Relaxed point defects in NbAl35N36 (P3m1)

Each is one defect in a periodic cell, named by the atoms that it adds and removes. Nearby atoms may have rearranged, and its site needn't be the most stable one. Unless it was free, the lattice is the bulk crystal's, which may come from another functional.

One N vacancy (Al35N35Nb, net moment 1 μB), relaxed in r2SCAN:
71
Lattice="4.6853 8.1153 0 4.6853 -8.1153 0 0 16.2305 -9.9558" pbc="T T T"
Al 3.089 10.86 -9.94
Al 6.26 10.864 -9.934
Al 4.651 13.545 -9.944
Al 7.777 13.492 -9.934
Al 1.526 13.6 -9.915
Al 3.041 16.224 -9.915
Al 6.195 16.241 -9.94
Al 4.679 18.94 -9.935
N 4.668 8.126 -8.027
N 3.111 10.83 -8.045
N 6.234 10.833 -8.036
N 1.547 13.502 -8.005
N 4.667 13.536 -8.042
N 7.792 13.53 -8.036
N 6.232 16.236 -8.045
N 3.137 16.256 -8.005
N 4.674 18.942 -8.037
Al 3.108 7.226 -7.46
Al 6.232 7.222 -7.519
Al 1.548 9.927 -7.455
Al 4.667 9.926 -7.46
Al 6.225 12.637 -7.451
Al 4.669 4.508 -7.444
Al 7.801 9.933 -7.444
Al 3.111 12.629 -7.446
Al 4.675 15.337 -7.446
N 6.223 7.228 -5.566
N 1.542 9.93 -5.552
N 6.224 12.637 -5.555
N 4.664 4.514 -5.547
N 3.101 7.224 -5.549
N 4.665 9.933 -5.549
N 7.793 9.935 -5.547
N 3.11 12.635 -5.548
N 4.669 15.335 -5.548
Al 4.665 2.717 -4.956
Al 3.104 5.414 -4.977
Al 6.227 5.43 -4.984
Al 1.535 8.128 -4.97
Al 4.666 8.126 -4.981
Al 7.782 8.122 -4.984
Al 3.099 10.837 -4.97
Al 6.234 10.836 -4.977
Al 4.666 13.537 -4.961
N 4.661 -2.691 -3.058
N 3.093 0.011 -3.078
N 6.203 0.015 -3.067
N 1.55 2.727 -3.079
N 4.661 2.719 -3.052
N 7.774 2.735 -3.067
N 3.099 5.409 -3.079
N 6.222 5.431 -3.078
N 4.613 8.157 -3.045
Al 4.641 -0.886 -2.479
Al 3.096 1.807 -2.472
Al 6.222 1.818 -2.479
Al 1.538 4.522 -2.481
Al 4.668 4.531 -2.472
Al 7.773 4.539 -2.479
Al 3.059 7.201 -2.525
Al 6.203 7.239 -2.471
Al 4.664 9.981 -2.525
N 4.692 -6.191 -0.616
N 3.077 -3.564 -0.573
N 6.216 -3.589 -0.576
N 7.708 -0.968 -0.616
N 4.625 -0.883 -0.573
N 3.111 1.821 -0.564
N 6.239 1.808 -0.574
N 4.664 4.511 -0.564
Nb 4.832 8.031 -0.241
